Relaxed structures: P4/mmm TiAl(110) on Cmcm AgCuS(010)

2 cells of TiAl(110) on 1 of AgCuS(010), with [1-10] along [100]; the film is strained by −0.1% and −0.9% in the plane and +0.6% along its normal. The learned potential PET-MAD placed the film on the substrate, for up to three pairs of terminations. DFT then relaxed up to 6 Å on each side of the interface, with the rest of the substrate held and the rest of the film rigid, and the same atoms of each slab alone.

The interface (14 Ag, 12 Al, 14 Cu, 14 S and 12 Ti atoms), relaxed in r2SCAN+rVV10:
66
Lattice="3.9339 0 0 0 8.1124 0 0 0 48" pbc="T T F"
S 0.013 6.081 7.21
Cu 1.98 6.078 8.267
Ag 0.013 4.114 8.63
Ag 0.008 8.044 8.634
Cu 1.973 2.011 9.161
S 0.005 2.028 9.916
S 1.974 6.084 10.611
Cu 0.008 6.078 11.691
Ag 1.974 4.082 12.013
Ag 1.966 8.078 12.027
Cu 3.933 2.024 12.239
S 1.967 2.028 13.332
S 0 6.084 13.969
Cu 1.967 6.084 15.054
Ag 0 0 15.33
Ag 0 4.056 15.33
Cu 1.967 2.028 15.606
S 0 2.028 16.691
S 1.967 6.084 17.328
Cu 0 6.084 18.413
Ag 1.967 0 18.689
Ag 1.967 4.056 18.689
Cu 0 2.028 18.965
S 1.967 2.028 20.05
S 0 6.084 20.687
Cu 1.967 6.084 21.772
Ag 0 0 22.048
Ag 0 4.056 22.048
Cu 1.967 2.028 22.324
S 0 2.028 23.409
S 1.967 6.084 24.046
Ag 2.33 3.809 24.858
Cu 0.015 6.128 25.121
Cu 0.108 1.874 25.699
Ag 1.941 7.928 25.83
S 2.048 2.078 26.85
Ag 0.584 4.188 26.982
S 3.732 6.501 27.392
Cu 1.797 6.514 28.797
Ag 3.807 0.333 28.981
Cu 1.831 2.117 29.188
S 3.739 3.974 29.48
Ti 3.762 6.164 30.781
Al 1.808 0.1 30.868
Ti 3.776 2.106 31.044
Al 1.79 4.143 31.052
Al 3.77 0.056 32.877
Ti 1.8 6.184 32.882
Ti 1.802 2.108 32.964
Al 3.765 4.171 32.969
Al 1.8 0.074 34.903
Ti 3.768 2.1 34.931
Al 1.8 4.162 34.906
Ti 3.767 6.195 34.927
Al 3.767 0.091 36.901
Ti 1.801 2.12 36.898
Al 3.767 4.147 36.901
Ti 1.801 6.176 36.898
Al 1.801 0.09 38.912
Ti 3.769 2.118 38.879
Al 1.801 4.147 38.912
Ti 3.769 6.175 38.879
Al 3.765 0.089 40.853
Ti 1.798 2.12 40.86
Al 3.765 4.146 40.853
Ti 1.798 6.176 40.86

The strained slab of P4/mmm TiAl(110) alone (12 Al and 12 Ti atoms), relaxed in r2SCAN+rVV10:
24
Lattice="3.9339 0 0 0 8.1124 0 0 0 23.04" pbc="T T F"
Al 1.8 0.101 6.571
Ti 3.767 2.129 6.586
Al 1.8 4.157 6.572
Ti 3.767 6.185 6.586
Al 3.768 0.101 8.492
Al 3.768 4.157 8.493
Ti 1.801 2.129 8.553
Ti 1.801 6.185 8.553
Al 1.802 0.101 10.514
Ti 3.769 2.129 10.525
Al 1.802 4.157 10.514
Ti 3.769 6.186 10.525
Al 3.77 0.101 12.504
Ti 1.803 2.13 12.5
Al 3.77 4.157 12.504
Ti 1.803 6.186 12.5
Al 1.804 0.101 14.514
Ti 3.772 2.128 14.482
Al 1.804 4.157 14.514
Ti 3.772 6.185 14.482
Al 3.768 0.099 16.455
Ti 1.8 2.13 16.462
Al 3.768 4.156 16.455
Ti 1.8 6.186 16.462
